Relaxed structures from a DFT study of C on S's site beside a vacancy of S in the same plane in free-standing monolayer 2H-MoS2

They can include metastable forms and reference structures, such as a clean host or a free molecule. Learned potentials proposed many of the starting structures, and made any amorphous part.

A slab (CMo36S70, charge +1, net moment 1 μB), relaxed in rev-vdW-DF2:
107
Lattice="19.0201 0 0 -9.5101 16.4719 0 0 0 19" pbc="T T F"
S -0.02 1.827 7.808
S -1.606 4.608 7.878
S 1.584 4.629 7.92
S 0.018 7.334 7.942
S 3.199 1.822 7.97
S 6.353 1.838 8.035
S 9.516 1.84 8.048
S 12.684 1.842 8.03
S 15.857 1.831 7.95
S 4.749 4.584 8.031
S 11.089 4.583 8.047
S 14.253 4.603 7.969
S -3.2 7.328 7.953
S 3.177 7.33 8.027
S 12.664 7.322 8.032
S -4.762 10.065 8.019
S -1.583 10.08 8.002
S 1.594 10.072 8.025
S 4.755 10.062 8.049
S 11.088 10.059 8.04
S -6.332 12.796 8.022
S -3.161 12.813 8.022
S 0.01 12.819 8.031
S 3.173 12.811 8.043
S 6.331 12.795 8.038
S 9.504 12.798 8.023
S -7.891 15.527 7.967
S -4.729 15.548 8.008
S 7.891 15.53 7.979
S -1.572 15.564 8.035
S 1.591 15.565 8.042
S 4.749 15.554 8.024
S 7.921 4.581 8.055
S 6.337 7.319 8.054
S 9.501 7.319 8.055
S 7.918 10.057 8.052
Mo -1.555 2.792 9.436
Mo -0.05 5.475 9.444
Mo -0.001 0.003 9.49
Mo 1.533 2.761 9.457
Mo 14.319 2.768 9.547
Mo -3.142 5.488 9.476
Mo -1.588 8.207 9.525
Mo 6.342 0.003 9.595
Mo 9.518 0.007 9.61
Mo 12.696 0.015 9.6
Mo 15.86 0.015 9.565
Mo 4.736 2.741 9.58
Mo 7.925 2.749 9.617
Mo 11.109 2.754 9.611
Mo 3.129 5.49 9.572
Mo 6.324 5.488 9.618
Mo 9.51 5.492 9.624
Mo 12.696 5.493 9.595
Mo -4.75 8.23 9.581
Mo 1.57 8.225 9.576
Mo 4.745 8.231 9.615
Mo 7.919 8.233 9.626
Mo 11.093 8.234 9.614
Mo -6.339 10.976 9.598
Mo -3.17 10.974 9.581
Mo 0.001 10.976 9.587
Mo 3.167 10.979 9.611
Mo 6.336 10.978 9.619
Mo 9.509 10.981 9.609
Mo -7.922 13.73 9.571
Mo -4.751 13.724 9.586
Mo -1.58 13.727 9.597
Mo 1.59 13.731 9.607
Mo 4.761 13.733 9.606
Mo 7.922 13.732 9.584
Mo -6.337 16.467 9.55
C -0.026 1.81 10.325
S 3.082 1.841 11.089
S 15.979 1.915 11.086
S 1.442 4.543 11.069
S 14.371 4.583 11.107
S -0.053 7.234 11.081
S -3.127 7.255 11.091
S -1.586 10.024 11.129
S -7.942 15.594 11.107
S -4.768 15.562 11.146
S 7.947 15.602 11.119
S 6.317 1.831 11.164
S 9.521 1.835 11.181
S 12.736 1.858 11.152
S 4.702 4.567 11.158
S 7.914 4.574 11.189
S 11.119 4.578 11.178
S 3.134 7.304 11.159
S 6.324 7.314 11.191
S 9.512 7.321 11.192
S 12.699 7.319 11.164
S 1.567 10.046 11.161
S -4.743 10.055 11.156
S 4.745 10.062 11.186
S 7.925 10.071 11.187
S 11.1 10.071 11.177
S -6.342 12.819 11.153
S -3.168 12.803 11.156
S -0.001 12.802 11.165
S 3.173 12.816 11.177
S 6.347 12.825 11.173
S 9.514 12.83 11.157
S -1.586 15.557 11.169
S 1.6 15.567 11.173
S 4.78 15.584 11.158

A slab (CMo36S70), relaxed in rev-vdW-DF2:
107
Lattice="19.0201 0 0 -9.5101 16.4719 0 0 0 19" pbc="T T F"
S -0.021 1.819 7.796
S -1.599 4.615 7.847
S 15.849 1.824 7.938
S 1.576 4.633 7.93
S 3.207 1.818 7.962
S 6.354 1.836 8.04
S 12.677 1.836 8.029
S 4.746 4.587 8.04
S 11.088 4.584 8.049
S 14.256 4.6 7.964
S -3.194 7.328 7.958
S 0.015 7.329 7.957
S 3.174 7.33 8.041
S 12.665 7.325 8.037
S -4.762 10.067 8.031
S -1.582 10.082 8.013
S 1.593 10.071 8.04
S -6.332 12.798 8.035
S -3.161 12.812 8.034
S 0.009 12.817 8.045
S 9.504 12.803 8.04
S -7.897 15.528 7.979
S -4.729 15.546 8.016
S 7.896 15.532 7.99
S -1.571 15.56 8.044
S 1.588 15.56 8.049
S 4.746 15.551 8.03
S 9.513 1.839 8.055
S 7.92 4.583 8.065
S 6.335 7.322 8.07
S 9.5 7.321 8.069
S 4.754 10.063 8.068
S 7.917 10.061 8.07
S 11.086 10.063 8.056
S 3.172 12.81 8.058
S 6.329 12.799 8.056
Mo 1.535 2.741 9.443
Mo -1.561 2.807 9.404
Mo -0.003 0.025 9.491
Mo 14.318 2.766 9.539
Mo -3.124 5.474 9.463
Mo -0.069 5.467 9.458
Mo -1.588 8.208 9.534
Mo 3.173 0.002 9.552
Mo 6.343 0.001 9.601
Mo 9.517 0.006 9.618
Mo 12.693 0.012 9.604
Mo 15.859 0.028 9.564
Mo 4.736 2.74 9.58
Mo 7.923 2.748 9.623
Mo 11.11 2.755 9.613
Mo 3.121 5.486 9.58
Mo 6.322 5.487 9.629
Mo 9.512 5.491 9.633
Mo 12.701 5.491 9.592
Mo -4.747 8.224 9.583
Mo 1.568 8.223 9.588
Mo 4.742 8.23 9.632
Mo 7.919 8.234 9.641
Mo 11.096 8.234 9.624
Mo -6.336 10.977 9.611
Mo -3.168 10.974 9.594
Mo 0 10.975 9.601
Mo 3.165 10.978 9.627
Mo 6.336 10.982 9.637
Mo 9.508 10.986 9.625
Mo -7.92 13.733 9.584
Mo -4.75 13.725 9.597
Mo -1.581 13.726 9.609
Mo 1.589 13.731 9.62
Mo 4.758 13.736 9.619
Mo 7.919 13.741 9.597
C -0.04 1.861 10.333
S 3.081 1.842 11.092
S 12.742 1.859 11.148
S 15.978 1.929 11.08
S 1.425 4.517 11.067
S 14.384 4.578 11.1
S -3.118 7.238 11.095
S -0.06 7.227 11.093
S -1.587 10.022 11.14
S -7.946 15.609 11.108
S 7.946 15.625 11.12
S 6.314 1.83 11.169
S 9.523 1.837 11.185
S 4.697 4.559 11.163
S 7.915 4.573 11.196
S 11.128 4.578 11.182
S 3.127 7.296 11.172
S 6.323 7.312 11.204
S 9.516 7.319 11.202
S 12.706 7.312 11.17
S -4.74 10.046 11.165
S 1.564 10.042 11.175
S 4.743 10.062 11.202
S 7.926 10.073 11.204
S 11.102 10.071 11.189
S -6.34 12.822 11.165
S -3.17 12.803 11.167
S -0.002 12.803 11.177
S 3.172 12.818 11.191
S 6.347 12.833 11.188
S 9.515 12.84 11.17
S -4.771 15.567 11.151
S -1.587 15.558 11.177
S 1.6 15.57 11.182
S 4.783 15.594 11.165

A slab (CMo36S70, charge -1, net moment 1 μB), relaxed in rev-vdW-DF2:
107
Lattice="19.0201 0 0 -9.5101 16.4719 0 0 0 19" pbc="T T F"
S -0.014 1.81 7.785
S 15.846 1.818 7.95
S -1.592 4.586 7.88
S 1.57 4.622 7.945
S 3.198 1.82 7.974
S 6.35 1.834 8.05
S 12.678 1.833 8.04
S 4.747 4.586 8.047
S 14.265 4.594 7.986
S -3.187 7.324 7.977
S 0.013 7.319 7.979
S -4.759 10.067 8.048
S -1.582 10.08 8.03
S -6.335 12.803 8.05
S -3.163 12.812 8.05
S -7.907 15.536 7.994
S -4.735 15.548 8.029
S 4.748 15.549 8.04
S 7.906 15.539 8.002
S 9.512 1.836 8.066
S 7.922 4.581 8.077
S 11.093 4.582 8.062
S 3.171 7.328 8.053
S 6.335 7.322 8.083
S 9.504 7.322 8.083
S 12.671 7.324 8.054
S 1.591 10.067 8.056
S 4.754 10.064 8.082
S 7.919 10.063 8.084
S 11.09 10.064 8.072
S 0.008 12.816 8.059
S 3.171 12.808 8.072
S 6.334 12.804 8.068
S 9.506 12.804 8.054
S -1.574 15.559 8.057
S 1.587 15.557 8.062
Mo -1.514 2.758 9.427
Mo -0.001 0.06 9.505
Mo 1.517 2.733 9.452
Mo -3.108 5.482 9.486
Mo -0.072 5.461 9.483
Mo 3.168 0.004 9.564
Mo 6.339 0.001 9.613
Mo 9.515 0.003 9.63
Mo 12.692 0.008 9.615
Mo 15.862 0.021 9.572
Mo 4.734 2.742 9.59
Mo 7.922 2.745 9.634
Mo 11.11 2.75 9.624
Mo 14.309 2.766 9.554
Mo 3.127 5.482 9.59
Mo 6.323 5.486 9.638
Mo 9.514 5.489 9.644
Mo 12.705 5.491 9.606
Mo -4.741 8.223 9.601
Mo -1.587 8.21 9.555
Mo 1.567 8.219 9.603
Mo 4.741 8.229 9.643
Mo 11.1 8.235 9.639
Mo -6.335 10.981 9.627
Mo -3.167 10.976 9.61
Mo -0.001 10.975 9.616
Mo 3.163 10.977 9.64
Mo 6.337 10.985 9.649
Mo 9.51 10.986 9.639
Mo -7.924 13.737 9.599
Mo -4.752 13.728 9.612
Mo -1.582 13.726 9.623
Mo 1.587 13.729 9.633
Mo 4.758 13.736 9.631
Mo 7.926 13.743 9.609
Mo 7.92 8.234 9.654
C -0.04 1.883 10.447
S 3.07 1.847 11.102
S 15.972 1.92 11.079
S 1.435 4.508 11.084
S 14.389 4.577 11.115
S -3.111 7.241 11.123
S -0.061 7.224 11.116
S -7.957 15.621 11.124
S 7.958 15.633 11.134
S 6.308 1.831 11.18
S 9.521 1.835 11.195
S 12.739 1.855 11.16
S 4.698 4.557 11.173
S 7.915 4.571 11.205
S 11.131 4.575 11.193
S 3.128 7.29 11.183
S 6.323 7.311 11.214
S 9.517 7.318 11.213
S 12.71 7.31 11.185
S -4.739 10.047 11.181
S -1.586 10.025 11.157
S 1.564 10.039 11.189
S 4.744 10.062 11.212
S 7.926 10.074 11.215
S 11.104 10.072 11.203
S -6.342 12.828 11.181
S -3.171 12.806 11.182
S -0.003 12.803 11.191
S 3.172 12.817 11.202
S 6.35 12.838 11.199
S 9.515 12.843 11.184
S -4.777 15.572 11.164
S -1.59 15.559 11.189
S 1.599 15.568 11.193
S 4.787 15.593 11.175

A slab (CMo36S70, charge -2), relaxed in rev-vdW-DF2:
107
Lattice="19.0201 0 0 -9.5101 16.4719 0 0 0 19" pbc="T T F"
S -0.001 1.796 7.774
S -1.59 4.556 7.912
S 3.197 1.821 7.988
S 12.675 1.831 8.048
S 15.838 1.817 7.958
S 1.564 4.614 7.965
S 14.267 4.593 8.007
S -3.184 7.323 7.994
S 0.008 7.306 8.005
S -1.582 10.079 8.046
S -7.911 15.537 8.01
S -4.738 15.549 8.044
S 4.749 15.549 8.048
S 7.916 15.543 8.011
S 6.351 1.832 8.06
S 9.511 1.833 8.077
S 4.75 4.586 8.054
S 7.924 4.58 8.088
S 11.096 4.582 8.075
S 3.167 7.328 8.065
S 6.335 7.324 8.094
S 9.506 7.323 8.097
S 12.675 7.326 8.071
S -4.757 10.067 8.066
S 1.587 10.062 8.071
S 4.752 10.065 8.094
S 7.92 10.064 8.097
S 11.094 10.066 8.087
S -6.334 12.805 8.065
S -3.164 12.813 8.065
S 0.006 12.814 8.073
S 3.169 12.806 8.083
S 6.336 12.807 8.078
S 9.508 12.804 8.069
S -1.576 15.557 8.07
S 1.585 15.555 8.073
Mo 0.004 0.081 9.52
Mo -1.466 2.71 9.45
Mo 1.509 2.726 9.463
Mo -3.097 5.494 9.506
Mo -0.084 5.454 9.513
Mo 3.166 0.004 9.579
Mo 6.339 0.001 9.626
Mo 9.514 0.001 9.641
Mo 12.69 0.006 9.624
Mo 15.864 0.017 9.576
Mo 4.739 2.744 9.6
Mo 7.922 2.742 9.644
Mo 11.107 2.746 9.634
Mo 14.291 2.771 9.566
Mo 3.135 5.482 9.599
Mo 6.324 5.485 9.647
Mo 12.706 5.493 9.619
Mo -4.736 8.225 9.618
Mo -1.589 8.214 9.575
Mo 1.564 8.215 9.62
Mo -6.332 10.983 9.643
Mo -3.166 10.978 9.627
Mo -0.002 10.975 9.631
Mo -7.923 13.735 9.616
Mo -4.752 13.73 9.627
Mo -1.583 13.726 9.637
Mo 1.586 13.728 9.645
Mo 4.756 13.736 9.64
Mo 7.93 13.743 9.621
Mo 9.516 5.488 9.656
Mo 4.739 8.23 9.654
Mo 7.92 8.235 9.665
Mo 11.102 8.237 9.653
Mo 3.161 10.976 9.653
Mo 6.336 10.987 9.659
Mo 9.511 10.987 9.653
C -0.037 1.898 10.511
S 3.066 1.853 11.113
S 15.964 1.916 11.073
S 1.453 4.503 11.099
S 14.39 4.582 11.128
S -0.066 7.221 11.141
S -7.962 15.625 11.141
S 7.965 15.637 11.145
S 6.308 1.831 11.193
S 9.52 1.833 11.206
S 12.733 1.851 11.172
S 4.701 4.558 11.182
S 7.916 4.569 11.215
S 11.131 4.572 11.205
S -3.106 7.245 11.152
S 3.129 7.286 11.196
S 6.322 7.31 11.223
S 9.518 7.317 11.224
S 12.712 7.31 11.199
S -4.736 10.049 11.198
S -1.585 10.029 11.174
S 1.563 10.037 11.203
S 4.743 10.063 11.223
S 7.925 10.075 11.226
S 11.105 10.073 11.218
S -6.342 12.831 11.199
S -3.171 12.809 11.197
S -0.003 12.804 11.204
S 3.172 12.818 11.213
S 6.351 12.842 11.209
S 9.515 12.843 11.197
S -4.78 15.576 11.178
S -1.59 15.56 11.202
S 1.599 15.567 11.204
S 4.79 15.594 11.181
